Relaxed structures from a DFT study of these cases:
- the reaction O-H* + HfCl4 → O-HfCl3* + HCl at a full inhibitor layer of aniline (bound by aniline + OH* → C6H6N* + H2O; 4.5 per nm²), less one molecule per cell, on amorphous Al2O3 with 7.2 OH per nm²
- HfCl4 adsorbed on a full inhibitor layer of aniline (bound by aniline + OH* → C6H6N* + H2O; 4.5 per nm²), less one molecule per cell, on amorphous Al2O3 with 7.2 OH per nm²
- the reaction [C6H5N]H* + HfCl4 → [C6H5N]HfCl3* + HCl at a full inhibitor layer of aniline (bound by aniline + OH* → C6H6N* + H2O; 4.5 per nm²), less one molecule per cell, on amorphous Al2O3 with 7.2 OH per nm²
- the reaction [C6H6N]* + HfCl4 → Cl* + [C6H6N]HfCl3 at a full inhibitor layer of aniline (bound by aniline + OH* → C6H6N* + H2O; 4.5 per nm²) on amorphous Al2O3 with 7.2 OH per nm²
- HfCl4 adsorbed on a full inhibitor layer of aniline (bound by aniline + OH* → C6H6N* + H2O; 4.5 per nm²) on amorphous Al2O3 with 7.2 OH per nm²
- the reaction O-H* + HfCl4 → O-HfCl3* + HCl at a full inhibitor layer of aniline (bound by aniline + OH* → C6H6N* + H2O; 4.5 per nm²) on amorphous Al2O3 with 7.2 OH per nm²

They can include metastable forms and reference structures, such as a clean host or a free molecule. Learned potentials proposed many of the starting structures, and made any amorphous part.

A slab (Al36C24Cl4H34HfN4O57), relaxed in r2SCAN+rVV10 with the first 52 atoms held:
160
Lattice="10.3634 0 0 -0.0736 10.699 0 0 0 32.5" pbc="T T F"
H 0.559 4.656 6
H 9.607 0.713 6.199
H 5.632 10.403 6.731
O 0.467 5.129 6.829
O 9.748 10.666 6.761
H 9.216 6.821 7.071
O 5.081 10.394 7.52
H 5.85 3.325 7.611
H 1.074 0.032 7.696
O 8.667 6.339 7.703
O 9.895 2.857 7.856
O 7.309 9.059 7.923
O 7.394 1.112 8.008
O 5.21 2.731 8.013
O 2.407 3.369 8.13
Al 9.449 4.684 8.081
Al 1.776 5.05 8.104
O 2.843 6.349 8.106
Al 8.641 10.293 8.097
O 1.708 0.529 8.281
Al 1.059 2.227 8.485
Al 5.694 1.061 8.626
O 7.882 4.029 8.639
O 9.609 8.793 8.656
Al 8.473 2.212 8.85
Al 5.698 9.097 8.78
Al 8.071 7.672 8.858
O 3.776 9.044 9.201
Al 3.864 3.176 9.336
O 0.419 4.942 9.326
O 9.387 0.712 9.424
Al 3.141 7.388 9.432
O 4.031 1.361 9.509
O 6.329 7.542 9.528
Al 2.936 10.63 9.5
O 5.972 10.427 9.972
Al 6.879 4.149 10.114
O 0.801 2.328 10.245
O 5.134 4.168 10.174
Al 10.305 8.272 10.16
O 1.593 7.613 10.329
O 9.011 7.104 10.36
O 7.605 2.534 10.503
O 2.728 4.054 10.619
Al 0.226 0.58 10.739
O 4.096 6.629 10.674
Al 0.954 4.024 10.781
O 1.936 10.629 10.955
O 7.274 5.504 11.122
Al 5.875 6.843 11.183
O 9.971 9.604 11.252
Al 4.009 4.947 11.604
Al 5.882 10.119 11.637
Al 8.889 5.931 11.713
O 10.053 4.546 11.934
Al 8.031 1.81 12.097
Al 2.023 7.257 12.085
O 9.734 1.288 12.209
O 6.368 8.452 12.206
O 4.382 10.555 12.489
O 6.876 0.562 12.576
O 2.512 5.638 12.628
O 5.242 5.96 12.614
O 0.295 7.426 12.632
O 4.548 3.53 12.687
Al 2.545 10.387 12.688
Al 10.113 9.139 12.894
O 2.741 8.54 13.063
O 2.295 1.445 13.319
O 7.707 3.094 13.273
O 8.613 5.896 13.528
O 0.892 10.233 13.55
Al 0.356 1.213 13.742
Al 3.563 2.518 13.719
Al 6.036 3.375 13.711
Al 9.666 4.337 13.801
Al 7.101 8.502 13.88
O 8.848 8.569 13.936
Al 5.386 0.201 14.023
Al 5.161 6.161 14.315
Al 9.988 7.013 14.348
O 5.124 1.903 14.436
O 0.059 2.849 14.359
Al 2.28 5.418 14.4
O 0.555 5.471 14.484
O 2.947 3.796 14.8
O 6.513 7.161 14.831
O 6.653 9.979 14.795
O 6.053 4.707 14.857
O 3.547 6.62 14.886
O 3.961 9.948 14.898
O 9.395 0.768 14.995
Al 2.87 8.341 14.97
O 1.041 7.953 15.166
Al 7.566 5.673 15.321
O 8.759 4.277 15.555
H 6.696 1.894 15.706
Al 9.164 2.465 15.695
H 2.627 3.601 15.707
Al 8 10.629 15.8
O 9.028 6.761 15.905
H 4.008 9.91 15.887
H 1.64 1.855 15.98
H 0.944 7.872 16.137
N 7.417 1.662 16.388
H 8.798 7.616 16.379
H 5.167 3.053 16.73
N 2.974 8.725 16.847
H 3.743 0.938 16.892
C 1.742 1.678 17.045
N 8.61 9.406 17.017
H 2.346 9.497 17.063
H 9.621 9.461 17.113
Cl 1.839 4.903 17.173
H 4.746 6.734 17.273
N 9.943 2.759 17.391
Hf 9.739 5.123 17.467
C 2.915 1.144 17.557
C 6.832 2.052 17.648
Cl 7.211 5.6 17.62
H 6.035 9.092 17.569
C 5.645 2.782 17.664
C 0.705 2.062 17.898
H 9.2 2.645 18.087
C 3.266 8.085 18.054
C 4.207 7.056 18.156
Cl 0.118 7.247 18.282
C 8.031 9.387 18.311
C 6.651 9.257 18.449
H 4.154 3.745 18.85
C 3.059 0.927 18.92
H 8.323 1.111 18.885
C 7.442 1.74 18.859
C 5.084 3.191 18.864
C 2.631 8.493 19.24
H 1.891 9.281 19.186
H 3.983 0.524 19.312
C 0.833 1.793 19.263
H 5.252 5.708 19.438
C 4.485 6.468 19.382
H 9.882 9.678 19.367
C 8.81 9.551 19.462
C 6.065 9.304 19.707
C 2 1.233 19.763
Cl 9.467 4.604 19.758
H 4.993 9.195 19.794
H 0.03 2.067 19.936
C 6.891 2.174 20.058
C 5.713 2.906 20.068
C 3.824 6.859 20.539
C 2.89 7.885 20.455
C 8.221 9.572 20.717
H 2.084 1.047 20.828
C 6.842 9.458 20.846
H 7.39 1.92 20.985
H 5.28 3.242 21.003
H 2.353 8.214 21.339
H 4.05 6.389 21.487
H 8.847 9.688 21.595
H 6.376 9.478 21.824

A slab (Al36C24H34N4O57), relaxed in r2SCAN+rVV10 with the first 52 atoms held:
155
Lattice="10.3634 0 0 -0.0736 10.699 0 0 0 30" pbc="T T F"
H 0.559 4.656 6
H 9.607 0.713 6.199
H 5.632 10.403 6.731
O 0.467 5.129 6.829
O 9.748 10.666 6.761
H 9.216 6.821 7.071
O 5.081 10.394 7.52
H 5.85 3.325 7.611
H 1.074 0.032 7.696
O 8.667 6.339 7.703
O 9.895 2.857 7.856
O 7.309 9.059 7.923
O 7.394 1.112 8.008
O 5.21 2.731 8.013
O 2.407 3.369 8.13
Al 9.449 4.684 8.081
Al 1.776 5.05 8.104
O 2.843 6.349 8.106
Al 8.641 10.293 8.097
O 1.708 0.529 8.281
Al 1.059 2.227 8.485
Al 5.694 1.061 8.626
O 7.882 4.029 8.639
O 9.609 8.793 8.656
Al 8.473 2.212 8.85
Al 5.698 9.097 8.78
Al 8.071 7.672 8.858
O 3.776 9.044 9.201
Al 3.864 3.176 9.336
O 0.419 4.942 9.326
O 9.387 0.712 9.424
Al 3.141 7.388 9.432
O 4.031 1.361 9.509
O 6.329 7.542 9.528
Al 2.936 10.63 9.5
O 5.972 10.427 9.972
Al 6.879 4.149 10.114
O 0.801 2.328 10.245
O 5.134 4.168 10.174
Al 10.305 8.272 10.16
O 1.593 7.613 10.329
O 9.011 7.104 10.36
O 7.605 2.534 10.503
O 2.728 4.054 10.619
Al 0.226 0.58 10.739
O 4.096 6.629 10.674
Al 0.954 4.024 10.781
O 1.936 10.629 10.955
O 7.274 5.504 11.122
Al 5.875 6.843 11.183
O 9.971 9.604 11.252
Al 4.009 4.947 11.604
Al 5.863 10.111 11.639
Al 8.897 5.921 11.708
O 10.067 4.537 11.958
Al 8.001 1.805 12.09
Al 2.001 7.285 12.082
O 9.722 1.306 12.217
O 6.36 8.456 12.213
O 4.373 10.557 12.51
O 6.861 0.542 12.585
O 2.485 5.658 12.562
O 5.251 5.953 12.609
O 0.289 7.428 12.659
Al 2.535 10.402 12.682
O 4.477 3.585 12.784
Al 10.102 9.129 12.898
O 2.736 8.556 13.072
O 7.597 3.109 13.168
O 2.308 1.423 13.335
O 8.63 5.91 13.512
O 0.876 10.235 13.541
Al 6.001 3.386 13.748
Al 0.344 1.207 13.751
Al 3.514 2.542 13.806
Al 9.712 4.33 13.842
Al 7.097 8.54 13.896
O 8.838 8.587 13.945
Al 5.403 0.235 14.021
Al 2.269 5.418 14.303
Al 5.168 6.181 14.307
O 0.222 2.866 14.403
Al 9.965 7.03 14.437
O 5.093 1.921 14.485
O 0.567 5.502 14.532
O 2.617 3.738 14.795
O 3.525 6.586 14.821
O 6.52 7.165 14.807
O 6.666 10.024 14.825
H 1.675 3.366 14.891
O 6.041 4.736 14.908
O 4.017 9.897 14.941
O 9.389 0.837 15.002
Al 2.875 8.339 14.953
Al 7.67 5.631 15.119
O 1.013 8.002 15.186
O 8.65 4.145 15.356
Al 8.082 0.002 15.832
Al 9.276 2.524 15.822
H 6.757 2.055 15.888
O 8.892 6.742 15.931
H 4.222 9.877 15.891
H 1.913 1.513 16.047
H 0.915 7.951 16.151
H 8.633 7.59 16.357
N 7.48 1.7 16.511
N 3.063 8.463 16.845
H 4.046 0.817 17.043
N 8.546 9.426 17.046
C 2.011 1.481 17.127
H 5.667 3.558 17.105
H 3.905 5.928 17.125
H 5.944 8.825 17.061
H 2.757 9.369 17.199
H 9.521 9.53 17.314
N 10.178 2.508 17.416
C 3.208 1.057 17.692
C 3.01 6.16 17.689
C 2.521 7.481 17.68
C 7.075 2.1 17.823
C 0.951 1.944 17.935
C 6.129 3.116 17.983
C 6.414 8.785 18.039
H 9.62 2.896 18.169
C 7.783 9.048 18.168
H 2.776 4.154 18.406
C 2.391 5.17 18.438
C 1.433 7.767 18.525
H 1.086 8.797 18.587
H 8.4 0.757 18.849
C 7.656 1.534 18.957
H 4.59 8.275 19.023
C 3.383 0.991 19.069
C 1.291 5.465 19.236
C 5.649 8.459 19.152
C 1.133 1.835 19.332
C 5.773 3.555 19.252
C 0.835 6.776 19.295
H 5.04 4.347 19.355
C 8.364 8.934 19.437
H 4.327 0.668 19.489
H 9.419 9.157 19.556
H 0.815 4.686 19.818
C 2.316 1.369 19.88
H -0.005 7.027 19.932
H 0.321 2.151 19.981
C 7.287 1.97 20.224
C 6.349 2.984 20.379
C 6.233 8.356 20.409
C 7.597 8.591 20.541
H 2.414 1.316 20.959
H 7.74 1.505 21.092
H 5.634 8.099 21.273
H 6.066 3.32 21.369
H 8.071 8.516 21.513

A slab (Al36C24H34N4O57), relaxed in r2SCAN+rVV10 with the first 52 atoms held:
155
Lattice="10.3634 0 0 -0.0736 10.699 0 0 0 30" pbc="T T F"
H 0.559 4.656 6
H 9.607 0.713 6.199
H 5.632 10.403 6.731
O 0.467 5.129 6.829
O 9.748 10.666 6.761
H 9.216 6.821 7.071
O 5.081 10.394 7.52
H 5.85 3.325 7.611
H 1.074 0.032 7.696
O 8.667 6.339 7.703
O 9.895 2.857 7.856
O 7.309 9.059 7.923
O 7.394 1.112 8.008
O 5.21 2.731 8.013
O 2.407 3.369 8.13
Al 9.449 4.684 8.081
Al 1.776 5.05 8.104
O 2.843 6.349 8.106
Al 8.641 10.293 8.097
O 1.708 0.529 8.281
Al 1.059 2.227 8.485
Al 5.694 1.061 8.626
O 7.882 4.029 8.639
O 9.609 8.793 8.656
Al 8.473 2.212 8.85
Al 5.698 9.097 8.78
Al 8.071 7.672 8.858
O 3.776 9.044 9.201
Al 3.864 3.176 9.336
O 0.419 4.942 9.326
O 9.387 0.712 9.424
Al 3.141 7.388 9.432
O 4.031 1.361 9.509
O 6.329 7.542 9.528
Al 2.936 10.63 9.5
O 5.972 10.427 9.972
Al 6.879 4.149 10.114
O 0.801 2.328 10.245
O 5.134 4.168 10.174
Al 10.305 8.272 10.16
O 1.593 7.613 10.329
O 9.011 7.104 10.36
O 7.605 2.534 10.503
O 2.728 4.054 10.619
Al 0.226 0.58 10.739
O 4.096 6.629 10.674
Al 0.954 4.024 10.781
O 1.936 10.629 10.955
O 7.274 5.504 11.122
Al 5.875 6.843 11.183
O 9.971 9.604 11.252
Al 4.009 4.947 11.604
Al 5.862 10.11 11.638
Al 8.899 5.921 11.706
O 10.064 4.531 11.953
Al 8.002 1.805 12.089
Al 1.998 7.283 12.079
O 9.723 1.305 12.221
O 6.357 8.458 12.22
O 4.372 10.561 12.508
O 6.859 0.544 12.582
O 2.49 5.661 12.565
O 5.244 5.959 12.617
O 0.28 7.416 12.642
Al 2.536 10.404 12.679
O 4.48 3.582 12.781
Al 10.103 9.121 12.897
O 2.729 8.555 13.068
O 7.603 3.11 13.168
O 2.312 1.418 13.346
O 8.623 5.897 13.507
O 0.875 10.232 13.539
Al 6.003 3.383 13.745
Al 0.343 1.202 13.756
Al 3.518 2.541 13.808
Al 9.701 4.313 13.834
Al 7.094 8.542 13.906
O 8.837 8.571 13.938
Al 5.415 0.234 14.019
Al 2.263 5.422 14.299
Al 5.162 6.186 14.317
O 0.226 2.862 14.407
Al 9.951 7.011 14.421
O 5.097 1.919 14.485
O 0.559 5.489 14.52
O 2.619 3.744 14.79
O 6.52 7.163 14.815
O 6.684 10.036 14.828
H 1.677 3.368 14.883
O 6.035 4.732 14.905
O 3.516 6.59 14.852
O 4.061 9.856 14.929
O 9.402 0.834 15.021
Al 2.854 8.348 14.95
Al 7.663 5.617 15.114
O 0.995 7.983 15.15
O 8.647 4.134 15.354
Al 9.291 2.525 15.838
Al 8.089 0.009 15.853
H 6.781 2.085 15.916
O 8.892 6.721 15.921
H 4.285 9.801 15.875
H 1.904 1.52 16.031
H 0.899 8.027 16.113
H 8.597 7.557 16.33
N 7.498 1.71 16.533
N 2.922 8.616 16.83
H 4.09 0.929 16.965
C 2.049 1.553 17.106
H 5.785 3.645 17.14
H 3.252 5.955 17.053
N 8.504 9.428 17.063
H 2.733 9.579 17.102
H 9.485 9.376 17.319
N 10.197 2.522 17.432
H 5.908 9.907 17.532
C 3.278 1.185 17.64
C 2.666 6.4 17.846
C 2.454 7.792 17.849
C 1.008 2.024 17.932
C 7.114 2.114 17.85
C 6.223 3.177 18.015
C 7.7 8.818 18.042
H 9.632 2.887 18.192
C 6.34 9.133 18.162
H 2.365 4.527 18.829
H 9.282 7.583 18.817
H 8.35 0.677 18.865
C 2.188 5.597 18.871
C 8.233 7.848 18.902
C 3.504 1.182 19.011
C 7.661 1.504 18.981
C 1.762 8.336 18.951
H 1.608 9.413 18.995
C 5.545 8.501 19.107
H 4.498 8.769 19.185
C 1.246 1.989 19.324
C 5.886 3.626 19.285
H 4.469 0.903 19.413
H 5.19 4.451 19.389
C 2.459 1.572 19.845
C 7.432 7.219 19.843
H 0.455 2.321 19.99
C 1.508 6.149 19.952
C 1.312 7.527 19.985
C 6.082 7.537 19.952
C 7.318 1.96 20.248
C 6.438 3.025 20.409
H 7.869 6.465 20.488
H 5.454 7.045 20.685
H 1.147 5.52 20.755
H 0.793 7.981 20.821
H 2.599 1.569 20.921
H 7.744 1.469 21.116
H 6.175 3.372 21.4

A slab (Al36C24Cl3H33HfN4O57), relaxed in r2SCAN+rVV10 with the first 52 atoms held:
158
Lattice="10.3634 0 0 -0.0736 10.699 0 0 0 32.5" pbc="T T F"
H 0.559 4.656 6
H 9.607 0.713 6.199
H 5.632 10.403 6.731
O 0.467 5.129 6.829
O 9.748 10.666 6.761
H 9.216 6.821 7.071
O 5.081 10.394 7.52
H 5.85 3.325 7.611
H 1.074 0.032 7.696
O 8.667 6.339 7.703
O 9.895 2.857 7.856
O 7.309 9.059 7.923
O 7.394 1.112 8.008
O 5.21 2.731 8.013
O 2.407 3.369 8.13
Al 9.449 4.684 8.081
Al 1.776 5.05 8.104
O 2.843 6.349 8.106
Al 8.641 10.293 8.097
O 1.708 0.529 8.281
Al 1.059 2.227 8.485
Al 5.694 1.061 8.626
O 7.882 4.029 8.639
O 9.609 8.793 8.656
Al 8.473 2.212 8.85
Al 5.698 9.097 8.78
Al 8.071 7.672 8.858
O 3.776 9.044 9.201
Al 3.864 3.176 9.336
O 0.419 4.942 9.326
O 9.387 0.712 9.424
Al 3.141 7.388 9.432
O 4.031 1.361 9.509
O 6.329 7.542 9.528
Al 2.936 10.63 9.5
O 5.972 10.427 9.972
Al 6.879 4.149 10.114
O 0.801 2.328 10.245
O 5.134 4.168 10.174
Al 10.305 8.272 10.16
O 1.593 7.613 10.329
O 9.011 7.104 10.36
O 7.605 2.534 10.503
O 2.728 4.054 10.619
Al 0.226 0.58 10.739
O 4.096 6.629 10.674
Al 0.954 4.024 10.781
O 1.936 10.629 10.955
O 7.274 5.504 11.122
Al 5.875 6.843 11.183
O 9.971 9.604 11.252
Al 4.009 4.947 11.604
Al 5.883 10.119 11.635
Al 8.89 5.939 11.714
O 10.024 4.524 11.913
Al 8.032 1.81 12.088
Al 2.013 7.243 12.077
O 9.731 1.28 12.212
O 6.375 8.461 12.214
O 4.386 10.587 12.47
O 6.866 0.577 12.575
O 2.518 5.637 12.637
O 5.244 5.964 12.612
O 0.278 7.39 12.618
O 4.542 3.541 12.711
Al 2.558 10.407 12.675
Al 10.126 9.106 12.897
O 2.746 8.549 13.016
O 7.718 3.103 13.256
O 2.302 1.455 13.354
O 8.584 5.882 13.526
O 0.903 10.222 13.539
Al 0.355 1.191 13.746
Al 6.046 3.393 13.725
Al 3.565 2.541 13.761
Al 9.604 4.28 13.759
Al 7.115 8.514 13.895
O 8.861 8.549 13.949
Al 5.42 0.237 13.998
Al 5.168 6.175 14.314
O 0.039 2.817 14.361
O 0.53 5.393 14.429
Al 2.258 5.446 14.416
Al 9.954 6.959 14.379
O 5.138 1.925 14.467
O 6.517 7.177 14.839
O 3.99 9.964 14.844
O 6.669 10.002 14.788
O 2.952 3.831 14.862
O 6.053 4.728 14.86
O 3.555 6.653 14.873
Al 2.884 8.375 14.89
O 9.415 0.726 15.03
O 1.063 7.903 15.078
Al 7.582 5.715 15.314
O 8.673 4.188 15.504
Al 9.167 2.418 15.698
H 2.666 3.593 15.76
H 3.992 9.942 15.834
Al 8.005 10.6 15.836
H 6.667 1.932 15.913
H 1.682 1.928 15.993
O 9.134 6.627 15.956
H 0.993 7.897 16.044
N 7.454 1.621 16.482
N 2.88 8.858 16.756
H 3.77 0.988 16.944
H 2.231 9.624 16.93
C 1.803 1.831 17.067
Cl 1.718 5.392 17.134
H 9.469 9.098 17.075
N 8.53 9.469 17.126
Hf 9.67 5.138 17.208
H 5.32 3 17.269
H 4.787 7.067 17.307
N 9.976 2.879 17.363
C 2.954 1.267 17.601
Cl 7.15 5.526 17.61
H 5.931 9.695 17.683
C 7.069 1.897 17.838
C 0.775 2.266 17.905
C 3.05 8.16 17.951
C 5.916 2.631 18.098
H 9.245 2.76 18.079
C 4.072 7.217 18.107
C 7.914 9.134 18.324
C 6.544 9.355 18.517
H 8.716 0.837 18.735
C 7.848 1.461 18.914
C 3.072 1.061 18.969
C 2.201 8.397 19.043
H 1.429 9.158 18.952
C 0.902 2.074 19.281
C 4.203 6.507 19.289
H 9.713 8.422 19.266
H 3.965 0.609 19.377
C 5.547 2.928 19.403
H 5.023 5.808 19.391
C 8.656 8.629 19.4
H 4.643 3.498 19.578
Cl 9.771 5.315 19.568
C 2.034 1.461 19.801
C 5.958 9.137 19.753
H 0.115 2.422 19.94
H 4.893 9.299 19.874
C 7.479 1.767 20.216
C 2.333 7.679 20.223
C 3.327 6.716 20.35
C 6.329 2.505 20.469
C 8.058 8.392 20.628
C 6.708 8.663 20.823
H 2.109 1.303 20.871
H 8.086 1.4 21.035
H 1.648 7.87 21.041
H 3.433 6.153 21.27
H 8.656 7.987 21.437
H 6.043 2.74 21.486
H 6.238 8.477 21.78

A slab (Al36C24Cl4H34HfN4O57), relaxed in r2SCAN+rVV10 with the first 52 atoms held:
160
Lattice="10.3634 0 0 -0.0736 10.699 0 0 0 32.5" pbc="T T F"
H 0.559 4.656 6
H 9.607 0.713 6.199
H 5.632 10.403 6.731
O 0.467 5.129 6.829
O 9.748 10.666 6.761
H 9.216 6.821 7.071
O 5.081 10.394 7.52
H 5.85 3.325 7.611
H 1.074 0.032 7.696
O 8.667 6.339 7.703
O 9.895 2.857 7.856
O 7.309 9.059 7.923
O 7.394 1.112 8.008
O 5.21 2.731 8.013
O 2.407 3.369 8.13
Al 9.449 4.684 8.081
Al 1.776 5.05 8.104
O 2.843 6.349 8.106
Al 8.641 10.293 8.097
O 1.708 0.529 8.281
Al 1.059 2.227 8.485
Al 5.694 1.061 8.626
O 7.882 4.029 8.639
O 9.609 8.793 8.656
Al 8.473 2.212 8.85
Al 5.698 9.097 8.78
Al 8.071 7.672 8.858
O 3.776 9.044 9.201
Al 3.864 3.176 9.336
O 0.419 4.942 9.326
O 9.387 0.712 9.424
Al 3.141 7.388 9.432
O 4.031 1.361 9.509
O 6.329 7.542 9.528
Al 2.936 10.63 9.5
O 5.972 10.427 9.972
Al 6.879 4.149 10.114
O 0.801 2.328 10.245
O 5.134 4.168 10.174
Al 10.305 8.272 10.16
O 1.593 7.613 10.329
O 9.011 7.104 10.36
O 7.605 2.534 10.503
O 2.728 4.054 10.619
Al 0.226 0.58 10.739
O 4.096 6.629 10.674
Al 0.954 4.024 10.781
O 1.936 10.629 10.955
O 7.274 5.504 11.122
Al 5.875 6.843 11.183
O 9.971 9.604 11.252
Al 4.009 4.947 11.604
Al 5.889 10.124 11.639
Al 8.886 5.933 11.706
O 10.029 4.536 11.911
Al 8.043 1.814 12.092
Al 2.03 7.243 12.088
O 9.739 1.274 12.221
O 6.38 8.46 12.21
O 4.396 10.564 12.501
O 6.884 0.568 12.58
O 2.524 5.632 12.65
O 5.248 5.96 12.607
O 0.294 7.422 12.619
O 4.555 3.525 12.686
Al 2.558 10.388 12.68
Al 10.126 9.132 12.892
O 2.755 8.541 13.051
O 7.722 3.116 13.247
O 2.314 1.435 13.336
O 8.592 5.903 13.522
O 0.91 10.224 13.544
Al 3.579 2.516 13.729
Al 6.049 3.378 13.701
Al 0.381 1.207 13.754
Al 9.632 4.303 13.766
Al 7.118 8.512 13.883
O 8.866 8.568 13.946
Al 5.425 0.212 14.029
O 0.063 2.843 14.336
Al 5.164 6.167 14.305
Al 9.989 6.99 14.333
O 5.149 1.91 14.447
O 0.529 5.444 14.414
Al 2.261 5.416 14.447
O 2.956 3.784 14.817
O 6.055 4.713 14.84
O 6.519 7.169 14.826
O 6.705 9.998 14.807
O 3.562 6.629 14.878
Al 2.889 8.342 14.944
O 4.012 9.927 14.907
O 9.496 0.757 15.078
O 1.058 7.919 15.131
Al 7.572 5.679 15.278
O 8.739 4.265 15.517
H 6.774 1.921 15.74
H 2.639 3.571 15.716
Al 9.267 2.473 15.771
Al 8.067 10.62 15.821
O 9.066 6.735 15.921
H 4.049 9.907 15.891
H 1.709 1.799 16.139
H 1.003 7.837 16.099
N 7.494 1.66 16.412
H 8.841 7.574 16.417
N 2.914 8.718 16.831
H 5.2 2.948 16.871
Cl 1.804 5.163 17.031
H 2.29 9.494 17.046
N 8.642 9.395 17.068
H 3.672 0.755 17.206
C 1.745 1.69 17.22
H 4.725 6.769 17.248
H 9.649 9.458 17.198
N 10.049 2.975 17.382
Hf 9.669 4.969 17.4
H 6.044 9.097 17.537
Cl 7.149 5.548 17.567
C 6.941 1.997 17.687
C 2.838 1.08 17.816
C 5.718 2.656 17.778
C 0.691 2.228 17.988
C 3.199 8.066 18.032
C 4.162 7.055 18.128
C 8.021 9.369 18.339
C 6.636 9.244 18.438
Cl 10.222 6.94 18.69
H 8.579 1.183 18.81
C 7.62 1.676 18.86
C 5.173 2.98 19.014
H 4.223 3.499 19.053
C 2.899 0.919 19.194
C 2.529 8.43 19.211
H 1.773 9.203 19.162
C 4.421 6.433 19.34
C 0.758 2.022 19.376
H 5.192 5.675 19.386
C 8.766 9.504 19.517
H 9.842 9.621 19.452
H 3.758 0.448 19.652
H 4.94 9.156 19.734
C 6.014 9.266 19.679
H 8.193 3.492 19.932
C 1.837 1.375 19.963
H 10.324 2.394 20.002
Cl 8.958 4.577 20.046
C 7.058 1.973 20.099
C 5.833 2.635 20.183
C 2.787 7.803 20.419
C 3.734 6.788 20.494
C 6.76 9.384 20.843
C 8.144 9.496 20.753
H 1.852 1.242 21.039
H 7.572 1.651 20.997
H 5.401 2.872 21.148
H 2.229 8.101 21.3
H 3.947 6.296 21.435
H 8.747 9.584 21.651
H 6.268 9.377 21.808

A slab (Al36C24Cl3H33HfN4O57), relaxed in r2SCAN+rVV10 with the first 52 atoms held:
158
Lattice="10.3634 0 0 -0.0736 10.699 0 0 0 32.5" pbc="T T F"
H 0.559 4.656 6
H 9.607 0.713 6.199
H 5.632 10.403 6.731
O 0.467 5.129 6.829
O 9.748 10.666 6.761
H 9.216 6.821 7.071
O 5.081 10.394 7.52
H 5.85 3.325 7.611
H 1.074 0.032 7.696
O 8.667 6.339 7.703
O 9.895 2.857 7.856
O 7.309 9.059 7.923
O 7.394 1.112 8.008
O 5.21 2.731 8.013
O 2.407 3.369 8.13
Al 9.449 4.684 8.081
Al 1.776 5.05 8.104
O 2.843 6.349 8.106
Al 8.641 10.293 8.097
O 1.708 0.529 8.281
Al 1.059 2.227 8.485
Al 5.694 1.061 8.626
O 7.882 4.029 8.639
O 9.609 8.793 8.656
Al 8.473 2.212 8.85
Al 5.698 9.097 8.78
Al 8.071 7.672 8.858
O 3.776 9.044 9.201
Al 3.864 3.176 9.336
O 0.419 4.942 9.326
O 9.387 0.712 9.424
Al 3.141 7.388 9.432
O 4.031 1.361 9.509
O 6.329 7.542 9.528
Al 2.936 10.63 9.5
O 5.972 10.427 9.972
Al 6.879 4.149 10.114
O 0.801 2.328 10.245
O 5.134 4.168 10.174
Al 10.305 8.272 10.16
O 1.593 7.613 10.329
O 9.011 7.104 10.36
O 7.605 2.534 10.503
O 2.728 4.054 10.619
Al 0.226 0.58 10.739
O 4.096 6.629 10.674
Al 0.954 4.024 10.781
O 1.936 10.629 10.955
O 7.274 5.504 11.122
Al 5.875 6.843 11.183
O 9.971 9.604 11.252
Al 4.009 4.947 11.604
Al 5.893 10.123 11.636
Al 8.888 5.935 11.709
O 10.028 4.537 11.913
Al 8.041 1.818 12.091
Al 2.031 7.246 12.078
O 9.734 1.268 12.217
O 6.381 8.46 12.211
O 4.403 10.583 12.482
O 6.881 0.574 12.583
O 5.248 5.967 12.612
O 0.297 7.409 12.615
O 4.523 3.551 12.736
O 2.519 5.638 12.651
Al 2.576 10.405 12.673
Al 10.138 9.124 12.892
O 2.771 8.548 13.02
O 7.704 3.121 13.237
O 2.319 1.452 13.358
O 8.595 5.904 13.527
O 0.928 10.221 13.528
Al 0.389 1.199 13.742
Al 6.042 3.386 13.726
Al 3.561 2.546 13.797
Al 9.608 4.295 13.77
Al 7.122 8.506 13.882
O 8.872 8.561 13.943
Al 5.444 0.236 14.01
O 0.043 2.829 14.307
Al 5.17 6.175 14.312
Al 9.98 6.974 14.334
O 0.521 5.422 14.444
Al 2.253 5.445 14.437
O 5.147 1.923 14.474
O 6.53 7.17 14.841
O 6.712 9.998 14.796
O 2.91 3.817 14.901
O 6.042 4.721 14.862
O 3.561 6.649 14.879
Al 2.898 8.373 14.896
O 4.02 9.957 14.86
O 9.524 0.721 15.069
O 1.069 7.916 15.08
Al 7.564 5.669 15.329
O 8.701 4.228 15.502
Al 9.269 2.441 15.745
H 2.572 3.557 15.777
H 4.013 9.943 15.849
Al 8.092 10.581 15.806
H 6.77 1.88 15.884
O 9.094 6.736 15.954
H 1.043 7.831 16.046
H 1.826 1.672 16.168
H 8.831 7.628 16.377
N 7.555 1.593 16.468
N 2.891 8.83 16.763
H 2.248 9.6 16.942
N 8.667 9.264 16.979
H 9.671 9.362 17.119
H 5.325 2.853 17.207
Cl 1.683 5.529 17.156
C 1.858 1.697 17.256
N 10.146 2.979 17.278
H 4.783 7.003 17.27
H 3.773 0.729 17.376
Hf 9.705 4.922 17.375
H 6.056 9.447 17.494
Cl 7.175 5.536 17.606
C 7.148 1.898 17.814
C 2.935 1.135 17.932
C 0.798 2.308 17.957
C 5.948 2.559 18.047
C 3.12 8.173 17.971
C 4.126 7.21 18.107
C 8.047 9.13 18.253
C 6.667 9.284 18.38
H 8.894 1.036 18.726
C 7.96 1.557 18.893
H 1.583 9.243 19.026
C 2.337 8.465 19.099
C 2.961 1.097 19.319
C 5.568 2.889 19.342
C 4.302 6.533 19.303
H 9.873 8.693 19.299
C 0.837 2.248 19.359
H 5.099 5.804 19.382
C 8.805 8.858 19.392
H 4.633 3.413 19.501
C 6.067 9.222 19.629
Cl 9.748 5.381 19.682
H 4.993 9.337 19.71
H 3.803 0.66 19.837
H 0.03 2.705 19.915
C 1.894 1.644 20.022
C 7.573 1.878 20.184
C 2.515 7.783 20.293
C 6.379 2.552 20.416
C 3.492 6.799 20.401
C 8.197 8.783 20.636
C 6.828 8.982 20.765
H 8.211 1.594 21.012
H 1.891 1.616 21.106
H 1.881 8.019 21.14
H 3.632 6.261 21.331
H 6.085 2.813 21.425
H 8.802 8.561 21.508
H 6.353 8.927 21.737
